Relaxed point defects in InLiMgTe3 (P1)

Each is one defect in a periodic cell, named by the atoms that it adds and removes. Nearby atoms may have rearranged, and its site needn't be the most stable one. Unless it was free, the lattice is the bulk crystal's, which may come from another functional.

One Te vacancy (In12Li12Mg12Te35, charge +2), relaxed in r2SCAN:
71
Lattice="13.7215 -0.0076 0.0009 0.001 -0.0007 14.9259 -6.8564 -11.8353 -7.4628" pbc="T T T"
Te -4.614 -9.177 -4.602
Te -0.042 -9.22 -4.596
Te 4.578 -9.161 -4.627
Li 2.341 -10.561 -4.237
Mg -2.358 -10.551 -3.803
In 6.793 -10.529 -3.779
In -0.015 -6.505 -3.836
Mg 4.524 -6.573 -3.641
Li 9.109 -6.592 -3.638
Te -2.394 -10.581 -0.915
Te 6.788 -10.585 -0.922
Te 9.148 -6.563 -0.868
Te 0.015 -6.455 -0.911
Te 4.516 -6.542 -0.876
Te 2.284 -2.709 -0.899
Te 6.916 -2.586 -0.857
Te 11.39 -2.52 -0.88
In 6.789 -5.273 0.011
Mg 4.508 -1.393 0.048
In 0.071 -1.34 -0.024
Mg -4.719 -9.193 0.059
Mg -2.34 -5.113 0.054
Li 9.139 -1.21 0.137
Li 4.926 -8.951 0.191
Li 2.362 -5.227 0.182
In -0.742 -8.774 0.307
Te -4.6 -9.212 2.848
Te 4.524 -9.235 2.813
Te -2.311 -5.32 2.845
Te 0.038 -1.363 2.83
Te -0.028 -9.228 2.919
Te 2.312 -5.275 2.885
Te 6.829 -5.322 2.857
Te 4.539 -1.363 2.854
Te 9.161 -1.378 2.887
In 6.782 -10.512 3.736
Mg 11.431 -2.68 3.749
In 6.868 -2.646 3.72
Mg -2.381 -10.577 3.823
Li 9.127 -6.599 3.782
In 0.042 -6.474 3.813
Li 2.297 -2.696 3.826
Li 2.389 -10.59 3.867
Mg 4.516 -6.654 3.868
Te 9.114 -6.545 6.547
Te 11.512 -2.653 6.546
Te -2.379 -10.527 6.626
Te 2.235 -10.529 6.57
Te 6.769 -10.492 6.583
Te 4.516 -6.634 6.63
Te -0.02 -6.547 6.64
Te 2.343 -2.682 6.562
Te 6.858 -2.616 6.576
In 0.023 -9.25 7.448
Li 4.436 -9.213 7.545
Mg -4.669 -9.148 7.529
Mg -2.339 -5.252 7.539
In 6.757 -5.322 7.473
In 0.11 -1.405 7.509
Li 2.33 -5.264 7.552
Mg 4.532 -1.431 7.619
Li 9.219 -1.783 7.654
Te -2.378 -5.255 10.335
Te 2.282 -5.252 10.303
Te 6.854 -5.273 10.321
Te 0.041 -1.362 10.342
Te 9.16 -1.275 10.272
Te 4.562 -1.357 10.382
In 6.931 -2.603 11.219
Mg 11.386 -2.608 11.246
Li 2.301 -2.703 11.304

One Te vacancy (In12Li12Mg12Te35, charge -2), relaxed in r2SCAN:
71
Lattice="13.7215 -0.0076 0.0009 0.001 -0.0007 14.9259 -6.8564 -11.8353 -7.4628" pbc="T T T"
Te 4.453 -9.23 -4.651
Te -0.098 -9.265 -4.624
Mg -2.81 -10.275 -4.301
In -0.03 -6.569 -3.779
In 7.212 -9.62 -3.737
Li 9.02 -6.888 -3.727
Mg 4.36 -6.699 -3.692
Li 2.289 -10.53 -3.63
Te -2.464 -10.475 -1.147
Te 2.219 -10.532 -0.896
Te 4.494 -6.663 -0.88
Te -0.062 -6.557 -0.905
Te 9.119 -6.617 -0.907
Te 6.877 -2.644 -0.894
Te 6.745 -10.558 -0.813
Te 2.283 -2.689 -0.847
Te 11.452 -2.59 -0.796
In -0.067 -9.291 -0.137
In 6.746 -5.353 -0.037
Mg -4.711 -9.266 0.097
Li 4.467 -9.263 0.13
Li 2.302 -5.294 0.095
Mg -2.351 -5.231 0.089
Mg 4.517 -1.366 0.065
Li 9.153 -1.233 0.097
In 0.097 -1.314 0.182
Te -0.034 -9.217 2.755
Te 6.846 -5.318 2.83
Te 4.557 -1.263 2.847
Te 9.194 -1.308 2.848
Te -4.567 -9.207 2.889
Te 4.556 -9.244 2.893
Te -2.316 -5.177 2.901
Te 2.276 -5.238 2.855
Te 0.077 -0.97 2.955
Mg -2.289 -10.57 3.719
In 0.001 -6.537 3.71
In 6.902 -2.584 3.695
Li 2.277 -10.56 3.804
Mg 4.501 -6.628 3.821
Li 2.206 -2.586 3.786
Mg 11.552 -2.466 3.791
In 6.823 -10.489 3.876
Li 9.159 -6.595 3.909
Te -2.271 -10.554 6.514
Te 2.319 -10.543 6.525
Te -0.05 -6.586 6.574
Te 4.517 -6.629 6.593
Te 2.255 -2.687 6.579
Te 6.879 -2.645 6.58
Te 11.436 -2.64 6.612
Te 6.968 -10.464 6.732
Te 9.111 -6.739 6.737
Mg 4.491 -1.302 7.375
In 0.105 -9.296 7.456
Mg -2.367 -5.263 7.539
Li 2.296 -5.279 7.528
In 6.771 -5.343 7.477
Li 9.156 -1.262 7.519
Li 4.508 -9.226 7.575
In 0.044 -1.326 7.57
Mg -4.39 -9.359 8.118
Te 4.567 -1.358 10.224
Te 6.777 -5.36 10.341
Te 2.199 -5.202 10.29
Te 9.166 -1.355 10.299
Te -2.431 -5.337 10.357
Te -0.001 -1.364 10.454
In 6.895 -2.649 11.163
Li 2.302 -2.657 11.339
Mg 11.373 -2.685 11.329

One Te vacancy (In12Li12Mg12Te35, charge +1, atomic moments summing to 0.6 μB), relaxed in r2SCAN:
71
Lattice="13.7215 -0.0076 0.0009 0.001 -0.0007 14.9259 -6.8564 -11.8353 -7.4628" pbc="T T T"
Te -4.611 -9.186 -4.592
Te -0.081 -9.192 -4.588
Te 4.589 -9.14 -4.616
Li 2.311 -10.554 -4.528
In 6.788 -10.529 -3.764
Mg -2.361 -10.573 -3.748
In 0.003 -6.487 -3.738
Mg 4.521 -6.55 -3.631
Li 9.14 -6.588 -3.635
Te -2.348 -10.638 -0.95
Te 6.743 -10.588 -0.909
Te 9.17 -6.569 -0.866
Te 0.061 -6.502 -0.91
Te 4.514 -6.525 -0.865
Te 2.293 -2.704 -0.906
Te 6.919 -2.596 -0.884
Te 11.384 -2.487 -0.881
Mg -4.648 -9.282 -0.035
In 6.814 -5.285 -0.011
Mg -2.229 -5.117 -0.031
Mg 4.52 -1.397 0.037
In 0.082 -1.333 -0.036
Li 4.854 -8.957 0.198
Li 2.312 -5.229 0.179
Li 9.121 -1.248 0.175
In -1.422 -8.416 0.632
Te 4.54 -9.252 2.841
Te -4.544 -9.238 2.793
Te -2.253 -5.341 2.8
Te 6.854 -5.335 2.843
Te 0.045 -1.36 2.822
Te 4.554 -1.376 2.836
Te 0.068 -9.277 2.933
Te 2.303 -5.277 2.894
Te 9.18 -1.409 2.917
In 6.839 -10.494 3.716
Li 9.172 -6.613 3.733
In 6.869 -2.66 3.727
Mg 11.459 -2.723 3.743
Mg -2.276 -10.546 3.829
In 0.073 -6.587 3.817
Mg 4.523 -6.645 3.832
Li 2.305 -2.701 3.827
Li 2.408 -10.585 3.987
Te 9.122 -6.552 6.527
Te 11.481 -2.664 6.548
Te -2.379 -10.53 6.632
Te 6.789 -10.483 6.571
Te 4.527 -6.638 6.602
Te -0.024 -6.542 6.647
Te 2.313 -2.729 6.565
Te 6.83 -2.625 6.583
Te 2.244 -10.537 6.705
In 0 -9.23 7.482
Mg -4.66 -9.148 7.544
Li 2.328 -5.302 7.548
In 6.764 -5.328 7.462
In 0.094 -1.423 7.497
Li 4.473 -9.194 7.562
Mg -2.34 -5.257 7.555
Li 9.19 -1.717 7.635
Mg 4.481 -1.391 7.586
Te 2.286 -5.258 10.284
Te 6.87 -5.277 10.314
Te -2.353 -5.237 10.343
Te 0.047 -1.358 10.334
Te 9.166 -1.245 10.275
Te 4.56 -1.341 10.369
In 6.928 -2.591 11.184
Mg 11.386 -2.593 11.243
Li 2.313 -2.711 11.289

One Te vacancy (In12Li12Mg12Te35, charge -1, atomic moments summing to 0.4 μB), relaxed in r2SCAN:
71
Lattice="13.7215 -0.0076 0.0009 0.001 -0.0007 14.9259 -6.8564 -11.8353 -7.4628" pbc="T T T"
Te -0.149 -9.263 -4.591
Te 4.742 -9.257 -4.608
Mg -2.746 -10.389 -4.039
In 7.456 -10.089 -3.9
Li 2.391 -10.474 -3.664
In -0.024 -6.567 -3.739
Li 9.056 -6.579 -3.678
Mg 4.447 -6.725 -3.647
Te -2.439 -10.479 -1.071
Te 2.235 -10.507 -0.927
Te 6.79 -10.532 -0.912
Te 4.479 -6.637 -0.852
Te 9.092 -6.611 -0.903
Te -0.067 -6.543 -0.877
Te 2.291 -2.703 -0.922
Te 6.884 -2.616 -0.876
Te 11.417 -2.592 -0.841
In -0.021 -9.269 -0.089
In 6.732 -5.324 -0.02
Li 4.494 -9.251 0.071
Mg -4.71 -9.246 0.12
Li 2.286 -5.273 0.091
Mg -2.373 -5.225 0.079
In 0.082 -1.383 0.097
Mg 4.499 -1.389 0.06
Li 9.149 -1.213 0.094
Te -0.049 -9.233 2.796
Te 4.555 -9.241 2.85
Te 2.271 -5.281 2.842
Te 6.828 -5.271 2.848
Te 9.159 -1.264 2.844
Te -4.594 -9.182 2.909
Te -2.356 -5.212 2.889
Te 4.492 -1.306 2.855
Te 0.068 -1.199 2.892
In -0.018 -6.539 3.71
In 6.887 -2.55 3.713
Mg -2.332 -10.556 3.76
Li 2.288 -10.518 3.84
In 6.804 -10.493 3.839
Mg 4.502 -6.641 3.819
Li 2.222 -2.696 3.821
Mg 11.46 -2.522 3.778
Li 9.124 -6.581 3.912
Te -2.329 -10.548 6.582
Te 2.273 -10.506 6.569
Te -0.062 -6.564 6.578
Te 4.506 -6.631 6.593
Te 2.275 -2.695 6.592
Te 6.886 -2.619 6.585
Te 11.425 -2.597 6.599
Te 6.877 -10.506 6.706
Te 9.098 -6.709 6.752
Mg 4.499 -1.317 7.433
In 0.051 -9.258 7.485
Li 2.285 -5.286 7.537
In 6.742 -5.321 7.475
Mg -2.36 -5.221 7.529
In 0.058 -1.3 7.5
Li 9.156 -1.222 7.53
Li 4.469 -9.205 7.617
Mg -4.516 -9.33 7.951
Te -2.379 -5.291 10.339
Te 2.248 -5.307 10.294
Te 6.767 -5.296 10.337
Te 4.552 -1.34 10.267
Te 9.157 -1.294 10.302
Te 0.013 -1.35 10.381
In 6.9 -2.594 11.187
Li 2.293 -2.714 11.259
Mg 11.375 -2.636 11.279

One Mg vacancy (In12Li12Mg11Te36, charge -2), relaxed in r2SCAN:
71
Lattice="13.7215 -0.0076 0.0009 0.001 -0.0007 14.9259 -6.8564 -11.8353 -7.4628" pbc="T T T"
Te -4.613 -9.223 -4.754
Te -0.028 -9.258 -4.627
Te 4.538 -9.249 -4.627
In 0.001 -6.572 -3.772
Mg -2.421 -10.486 -3.743
In 6.877 -10.432 -3.749
Mg 4.516 -6.655 -3.664
Li 9.121 -6.697 -3.714
Li 2.297 -10.533 -3.619
Te -2.363 -10.507 -0.885
Te 2.255 -10.519 -0.885
Te 6.773 -10.509 -0.861
Te -0.047 -6.562 -0.889
Te 4.513 -6.608 -0.871
Te 9.101 -6.544 -0.892
Te 2.287 -2.675 -0.855
Te 6.848 -2.583 -0.865
Te 11.418 -2.596 -0.87
In 0.038 -9.252 0.02
In 6.742 -5.279 0.017
In 0.051 -1.242 -0.035
Mg 4.483 -1.222 0.004
Mg -4.66 -9.173 0.095
Li 4.457 -9.199 0.088
Li 2.291 -5.263 0.09
Mg -2.332 -5.217 0.071
Li 9.146 -1.22 0.067
Te 4.543 -9.227 2.834
Te -0.005 -1.326 2.849
Te 4.55 -1.321 2.838
Te 9.148 -1.307 2.835
Te -4.615 -9.222 2.868
Te -0.035 -9.239 2.88
Te -2.331 -5.274 2.87
Te 2.284 -5.282 2.853
Te 6.819 -5.291 2.872
In 6.88 -2.585 3.736
In 0.013 -6.541 3.772
Li 2.277 -2.674 3.796
Mg 11.394 -2.62 3.783
Mg -2.353 -10.536 3.884
Li 2.315 -10.537 3.867
In 6.763 -10.494 3.874
Mg 4.492 -6.656 3.875
Li 9.123 -6.603 3.887
Te 2.312 -10.504 6.584
Te 7.017 -10.436 6.637
Te 9.102 -6.683 6.624
Te -0.047 -6.575 6.61
Te 4.522 -6.593 6.636
Te 2.282 -2.672 6.57
Te 6.852 -2.588 6.592
Te 11.409 -2.609 6.596
Te -2.459 -10.398 6.651
In -0.005 -9.348 7.391
In 6.853 -5.337 7.395
Li 4.599 -9.247 7.51
Mg -2.424 -5.279 7.475
Li 2.287 -5.277 7.55
In 0.042 -1.349 7.49
Mg 4.498 -1.344 7.537
Li 9.133 -1.238 7.546
Te -2.338 -5.28 10.308
Te 2.281 -5.271 10.314
Te 6.834 -5.295 10.297
Te 0.008 -1.339 10.346
Te 4.549 -1.328 10.342
Te 9.146 -1.306 10.309
Mg 11.38 -2.652 11.249
In 6.895 -2.631 11.197
Li 2.288 -2.698 11.327

One In vacancy (In11Li12Mg12Te36, charge -3), loosely relaxed in r2SCAN:
71
Lattice="13.7215 -0.0076 0.0009 0.001 -0.0007 14.9259 -6.8564 -11.8353 -7.4628" pbc="T T T"
Te -4.606 -9.205 -4.585
Te -0.021 -9.235 -4.61
Te 4.554 -9.214 -4.626
In 0 -6.51 -3.77
Mg -2.348 -10.545 -3.671
Li 9.135 -6.58 -3.675
Li 2.332 -10.545 -3.6
Mg 4.467 -6.63 -3.637
In 6.771 -10.466 -3.513
Te -2.358 -10.54 -0.854
Te 2.281 -10.535 -0.87
Te -0.047 -6.558 -0.892
Te 4.493 -6.612 -0.852
Te 9.111 -6.563 -0.872
Te 2.269 -2.647 -0.902
Te 6.868 -2.602 -0.874
Te 11.431 -2.588 -0.882
Te 6.82 -10.717 -0.808
In 0.042 -9.279 -0.029
Li 4.62 -9.271 0.025
Mg -4.775 -9.25 0.035
In 6.745 -5.304 -0.001
Mg -2.33 -5.202 0.065
Li 2.283 -5.239 0.08
Mg 4.496 -1.359 0.067
In 0.043 -1.335 0.111
Li 9.154 -1.242 0.075
Te 4.565 -9.203 2.822
Te 2.271 -5.266 2.839
Te 9.176 -1.312 2.823
Te -4.639 -9.198 2.866
Te -0.028 -9.229 2.853
Te 6.814 -5.277 2.867
Te -2.323 -5.248 2.857
Te 4.542 -1.35 2.87
Te 0.011 -1.326 2.92
In 6.759 -10.655 3.724
Mg -2.37 -10.558 3.692
Li 2.333 -10.535 3.795
Mg 4.48 -6.649 3.845
Li 9.134 -6.6 3.79
In 0.005 -6.531 3.755
In 6.92 -2.576 3.752
Li 2.306 -2.729 4.044
Mg 11.373 -2.631 3.971
Te 2.241 -10.526 6.543
Te -2.354 -10.517 6.558
Te 6.773 -10.509 6.614
Te 4.513 -6.641 6.62
Te 9.112 -6.578 6.584
Te -0.051 -6.516 6.605
Te 6.907 -2.589 6.602
Te 11.533 -2.549 6.64
Te 2.106 -2.556 6.666
In 0.045 -9.207 7.442
In 6.752 -5.287 7.439
Li 2.354 -5.072 7.449
Mg 4.38 -1.513 7.411
Mg -2.38 -5.062 7.471
Li 9.288 -1.332 7.497
Mg -4.664 -9.192 7.557
Li 4.456 -9.23 7.56
Te -0.001 -1.301 10.108
Te 6.813 -5.282 10.315
Te -2.341 -5.237 10.32
Te 2.274 -5.245 10.284
Te 4.544 -1.364 10.284
Te 9.185 -1.32 10.304
Li 2.14 -2.599 11.235
In 6.904 -2.566 11.169
Mg 11.544 -2.545 11.209

One In vacancy (In11Li12Mg12Te36, charge -2, atomic moments summing to 0.6 μB), relaxed in r2SCAN:
71
Lattice="13.7215 -0.0076 0.0009 0.001 -0.0007 14.9259 -6.8564 -11.8353 -7.4628" pbc="T T T"
Te -4.589 -9.189 -4.6
Te 0.007 -9.235 -4.607
Te 4.58 -9.208 -4.605
In -0.008 -6.52 -3.755
Mg -2.328 -10.525 -3.695
Li 9.13 -6.574 -3.675
Li 2.35 -10.551 -3.605
Mg 4.471 -6.634 -3.598
In 6.81 -10.47 -3.546
Te 2.328 -10.558 -0.879
Te -2.327 -10.471 -0.87
Te -0.029 -6.564 -0.882
Te 9.098 -6.557 -0.88
Te 2.271 -2.667 -0.872
Te 6.861 -2.599 -0.881
Te 11.413 -2.598 -0.901
Te 6.992 -10.897 -0.837
Te 4.521 -6.693 -0.815
Li 4.706 -9.382 0.036
In 0.113 -9.276 -0.013
Mg -4.744 -9.219 0.048
In 6.734 -5.296 0.004
Li 2.311 -5.27 0.096
Mg -2.328 -5.217 0.051
In 0.024 -1.334 0.051
Mg 4.494 -1.348 0.06
Li 9.154 -1.245 0.091
Te 4.591 -9.207 2.821
Te -2.332 -5.268 2.843
Te 9.163 -1.325 2.849
Te -4.619 -9.187 2.868
Te 0.005 -9.241 2.86
Te 2.268 -5.251 2.869
Te 6.806 -5.273 2.871
Te -0.059 -1.309 2.86
Te 4.538 -1.333 2.868
In 6.789 -10.641 3.726
Mg -2.351 -10.543 3.703
In -0.004 -6.539 3.745
Li 2.362 -10.545 3.804
Mg 4.482 -6.647 3.847
Li 9.122 -6.589 3.787
Li 2.205 -2.632 3.826
In 6.9 -2.581 3.764
Mg 11.359 -2.664 3.951
Te 2.127 -2.551 6.538
Te -2.355 -10.508 6.56
Te 2.268 -10.531 6.554
Te 6.764 -10.493 6.605
Te -0.106 -6.554 6.599
Te 9.048 -6.553 6.579
Te 4.41 -6.529 6.63
Te 6.824 -2.559 6.621
Te 11.621 -2.596 6.629
In 0.061 -9.24 7.448
Mg -4.668 -9.176 7.542
In 6.701 -5.266 7.465
Mg -2.412 -5.105 7.482
Mg 4.377 -1.339 7.485
Li 9.307 -1.347 7.48
Li 4.444 -9.159 7.56
Li 2.166 -5.12 7.578
Te 0.012 -1.308 10.133
Te 6.801 -5.281 10.33
Te -2.34 -5.247 10.321
Te 2.276 -5.233 10.342
Te 4.517 -1.361 10.315
Te 9.181 -1.321 10.277
In 6.91 -2.568 11.163
Mg 11.529 -2.557 11.195
Li 2.126 -2.602 11.296

One interstitial Te atom (In12Li12Mg12Te37, charge -2), loosely relaxed in r2SCAN:
73
Lattice="13.7215 -0.0076 0.0009 0.001 -0.0007 14.9259 -6.8564 -11.8353 -7.4628" pbc="T T T"
Te -0.008 -9.22 -4.776
Te -4.6 -9.313 -4.657
Te 4.5 -9.215 -4.627
In 6.755 -10.508 -3.767
Li 2.221 -10.528 -3.689
Li 9.319 -6.671 -3.589
Mg 4.516 -6.61 -3.616
In 0.027 -6.507 -3.461
Mg -2.271 -10.464 -3.391
Te -1.985 -7.972 -1.921
Te 2.167 -10.445 -0.968
Te 6.799 -10.499 -0.907
Te 11.406 -2.676 -0.9
Te 2.382 -2.46 -0.899
Te 4.466 -6.561 -0.839
Te 8.969 -6.484 -0.758
Te 6.871 -2.568 -0.818
Te -2.439 -11.149 -0.631
Te 0.636 -5.936 -0.587
In 0.116 -8.793 -0.218
Mg -4.445 -9.289 -0.083
Mg -2.108 -5.439 -0.139
Li 4.417 -9.191 -0.02
In 0.015 -1.371 -0.034
In 6.677 -5.268 0.082
Mg 4.59 -1.179 0.089
Li 9.178 -1.231 0.065
Li 2.792 -4.822 0.397
Te -0.048 -9.162 2.66
Te -2.307 -5.28 2.737
Te -4.597 -9.205 2.778
Te 4.546 -9.204 2.764
Te -0.042 -1.371 2.832
Te 9.095 -1.326 2.838
Te 6.787 -5.288 2.943
Te 4.549 -1.242 2.887
Te 2.366 -5.227 3.04
Mg -2.308 -10.605 3.533
Li 2.255 -10.494 3.695
In 6.796 -10.483 3.685
Li 9.161 -6.587 3.732
In 0.012 -6.53 3.678
Mg 11.324 -2.675 3.739
Li 2.293 -2.6 3.83
In 6.831 -2.601 3.777
Mg 4.529 -6.687 3.938
Te 2.315 -10.566 6.409
Te -2.295 -10.474 6.401
Te -0.07 -6.61 6.52
Te 9.168 -6.603 6.544
Te 2.013 -2.954 6.528
Te 6.784 -10.503 6.552
Te 6.797 -2.712 6.64
Te 11.271 -2.549 6.552
Te 4.561 -6.692 6.701
In 0.12 -9.306 7.385
In -0.04 -1.355 7.423
Mg -4.583 -9.24 7.486
In 6.834 -5.386 7.517
Mg -2.3 -5.186 7.487
Li 8.964 -1.141 7.519
Li 4.44 -9.291 7.554
Li 2.234 -5.477 7.576
Mg 4.268 -1.86 7.628
Te -2.244 -5.168 10.245
Te 2.284 -5.321 10.285
Te -0.001 -1.337 10.293
Te 9.084 -1.293 10.275
Te 6.934 -5.372 10.38
Te 4.507 -1.509 10.402
Mg 11.338 -2.586 11.214
Li 2.231 -2.793 11.318
In 6.902 -2.671 11.257

One interstitial Te atom (In12Li12Mg12Te37, charge -1, atomic moments summing to 0.6 μB), loosely relaxed in r2SCAN:
73
Lattice="13.7215 -0.0076 0.0009 0.001 -0.0007 14.9259 -6.8564 -11.8353 -7.4628" pbc="T T T"
Te -4.637 -9.209 -4.652
Te -0.01 -9.223 -4.659
Te 4.522 -9.176 -4.666
Li 2.301 -10.496 -3.653
In 6.746 -10.477 -3.72
Mg -2.353 -10.527 -3.62
In 0.079 -6.553 -3.586
Mg 4.511 -6.597 -3.629
Li 9.162 -6.619 -3.604
Te -2.08 -8.591 -1.379
Te -3.327 -11.502 -1.179
Te 2.348 -2.487 -0.98
Te 2.242 -10.514 -0.93
Te 6.575 -10.474 -0.871
Te 4.477 -6.537 -0.855
Te 6.907 -2.505 -0.877
Te 8.953 -6.45 -0.826
Te 0.454 -6.079 -0.769
Te 11.43 -2.667 -0.848
Mg -4.641 -9.244 -0.079
Mg -2.218 -5.416 -0.063
In 0.312 -8.859 -0.033
In 6.68 -5.181 0.012
In 0.041 -1.344 -0.006
Mg 4.572 -1.213 -0.026
Li 4.346 -9.13 0.069
Li 9.212 -1.219 0.101
Li 2.663 -4.876 0.249
Te -4.571 -9.202 2.758
Te 0.052 -9.183 2.797
Te 4.552 -9.179 2.811
Te -2.293 -5.295 2.779
Te 4.604 -1.323 2.75
Te 6.83 -5.268 2.866
Te 2.329 -5.198 2.929
Te 0.024 -1.337 2.861
Te 9.183 -1.282 2.858
Mg -2.286 -10.522 3.633
In 6.813 -10.481 3.68
Li 9.158 -6.594 3.738
In 0.04 -6.509 3.726
In 6.91 -2.584 3.707
Li 2.343 -10.527 3.804
Mg 11.393 -2.672 3.766
Mg 4.533 -6.607 3.855
Li 2.357 -2.586 3.883
Te 2.3 -10.537 6.514
Te 6.776 -10.492 6.547
Te -2.31 -10.42 6.477
Te 9.178 -6.562 6.546
Te -0.032 -6.565 6.576
Te 4.581 -6.621 6.62
Te 2.071 -2.993 6.593
Te 6.895 -2.642 6.584
Te 11.339 -2.625 6.585
In 0.115 -9.241 7.442
In -0.005 -1.345 7.415
Mg -4.638 -9.183 7.497
Li 4.461 -9.208 7.521
In 6.839 -5.322 7.472
Li 2.294 -5.505 7.615
Mg -2.29 -5.226 7.589
Mg 4.418 -1.835 7.606
Li 9.116 -1.206 7.556
Te 2.303 -5.281 10.283
Te 6.879 -5.302 10.33
Te 4.593 -1.379 10.336
Te 0.02 -1.337 10.288
Te 9.195 -1.301 10.298
Te -2.278 -5.292 10.393
Li 2.295 -2.71 11.221
In 6.957 -2.611 11.21
Mg 11.409 -2.638 11.275

One interstitial Mg atom (In12Li12Mg13Te36, charge +1, atomic moments summing to 0.5 μB), relaxed in r2SCAN:
73
Lattice="13.7215 -0.0076 0.0009 0.001 -0.0007 14.9259 -6.8564 -11.8353 -7.4628" pbc="T T T"
Te -0.001 -9.185 -4.662
Te 4.456 -9.17 -4.658
Te -4.479 -9.146 -4.623
Mg -2.301 -10.569 -3.711
In 6.865 -10.522 -3.739
Li 9.149 -6.577 -3.658
Li 2.276 -10.567 -3.608
In -0.095 -6.518 -3.645
Mg 4.545 -6.625 -3.55
Te 2.301 -2.823 -0.99
Te -2.339 -10.478 -0.886
Te 2.259 -10.503 -0.906
Te 9.098 -6.534 -0.885
Te 11.36 -2.582 -0.857
Te 6.746 -10.463 -0.803
Te 4.505 -6.592 -0.808
Te -0.057 -6.514 -0.811
Te 6.911 -2.573 -0.84
In 0.063 -9.232 0.013
In 6.76 -5.28 0.035
In 0.083 -1.507 -0.02
Mg 4.471 -1.477 0.042
Mg -4.665 -9.162 0.057
Li 4.426 -9.189 0.119
Mg -2.379 -5.195 0.108
Li 9.165 -1.106 0.111
Li 2.292 -5.303 0.162
Te -4.597 -9.175 2.846
Te 0.034 -1.431 2.798
Te 4.552 -1.357 2.839
Te 9.152 -1.304 2.848
Te 4.522 -9.265 2.874
Te -0.005 -9.248 2.881
Te -2.365 -5.281 2.904
Te 2.281 -5.293 2.9
Te 6.797 -5.313 2.894
Mg -2.35 -10.579 3.644
In 6.818 -10.526 3.691
In -0.015 -6.547 3.731
In 6.903 -2.614 3.727
Mg 4.475 -6.686 3.845
Li 9.097 -6.588 3.815
Li 2.291 -2.699 3.792
Mg 11.395 -2.627 3.786
Li 2.314 -10.48 3.972
Te -2.487 -10.645 6.482
Te 6.926 -10.644 6.54
Te 2.266 -2.531 6.516
Te -0.078 -6.575 6.618
Te 9.067 -6.538 6.588
Te 6.871 -2.597 6.594
Te 11.382 -2.563 6.599
Te 2.274 -10.252 6.735
Te 4.479 -6.64 6.677
In -0.236 -9.324 7.393
Li 2.249 -5.058 7.353
Li 4.833 -9.293 7.509
In 6.744 -5.253 7.542
Mg -2.371 -5.176 7.539
In 0.002 -1.292 7.492
Mg 4.523 -1.314 7.503
Mg -4.636 -9.155 7.551
Li 9.129 -1.188 7.6
Mg 2.531 -7.921 8.606
Te 2.26 -5.446 10.162
Te -2.361 -5.207 10.333
Te 0.018 -1.387 10.338
Te 4.543 -1.396 10.297
Te 6.839 -5.279 10.374
Te 9.131 -1.208 10.366
Li 2.301 -2.757 11.185
In 6.914 -2.579 11.23
Mg 11.348 -2.58 11.273

One interstitial In atom (In13Li12Mg12Te36, charge +3), relaxed in r2SCAN:
73
Lattice="13.7215 -0.0076 0.0009 0.001 -0.0007 14.9259 -6.8564 -11.8353 -7.4628" pbc="T T T"
Te -0.127 -9.304 -4.576
Te -4.564 -9.175 -4.626
Te 4.576 -9.21 -4.459
In 6.977 -10.658 -3.766
Mg -2.412 -10.671 -3.653
Li 9.108 -6.57 -3.656
Li 2.234 -10.596 -3.568
In -0.233 -6.652 -3.638
Mg 4.617 -6.579 -3.429
Te 6.731 -10.478 -0.953
Te 2.33 -2.842 -0.999
Te -2.365 -10.48 -0.857
Te 2.226 -10.514 -0.897
Te 9.071 -6.532 -0.908
Te 11.369 -2.577 -0.853
Te -0.07 -6.51 -0.845
Te 6.927 -2.554 -0.807
Te 4.493 -6.552 -0.725
In 0.105 -1.542 -0.059
In 0.043 -9.223 0.007
Li 4.407 -9.192 0.043
Mg -4.683 -9.148 0.024
In 6.779 -5.255 0.073
Mg -2.405 -5.206 0.081
Mg 4.487 -1.471 0.059
Li 9.189 -1.143 0.148
Li 2.259 -5.29 0.191
Te 4.541 -9.298 2.799
Te -4.602 -9.168 2.811
Te 0.007 -1.444 2.802
Te 4.502 -1.419 2.848
Te -0.013 -9.239 2.874
Te -2.398 -5.26 2.871
Te 2.23 -5.28 2.924
Te 6.813 -5.304 2.922
Te 9.113 -1.283 2.85
Mg -2.353 -10.552 3.646
In 6.835 -10.535 3.631
Mg 4.465 -6.702 3.678
In -0.077 -6.55 3.693
In 6.878 -2.607 3.748
Li 9.099 -6.596 3.813
Li 2.277 -2.717 3.832
Mg 11.321 -2.629 3.796
Li 2.326 -10.373 3.95
Te 7.035 -10.712 6.469
Te -2.423 -10.627 6.498
Te 2.274 -2.534 6.533
Te 4.621 -6.642 6.59
Te -0.131 -6.505 6.578
Te 9.08 -6.544 6.591
Te 6.873 -2.564 6.614
Te 11.31 -2.525 6.595
Te 2.211 -10.139 6.837
Li 2.257 -5.101 7.21
In -0.03 -1.331 7.416
Li 5.123 -9.314 7.529
Mg -4.601 -9.17 7.508
In -0.335 -9.153 7.51
Mg -2.4 -5.13 7.524
Mg 4.519 -1.304 7.533
In 6.832 -5.191 7.577
Li 9.099 -1.149 7.689
In 2.909 -7.947 8.505
Te 2.223 -5.722 10.099
Te -2.388 -5.214 10.322
Te -0.008 -1.388 10.261
Te 4.562 -1.373 10.317
Te 6.832 -5.239 10.389
Te 9.134 -1.149 10.456
Li 2.295 -2.548 11.223
Mg 11.347 -2.576 11.279
In 6.92 -2.538 11.278
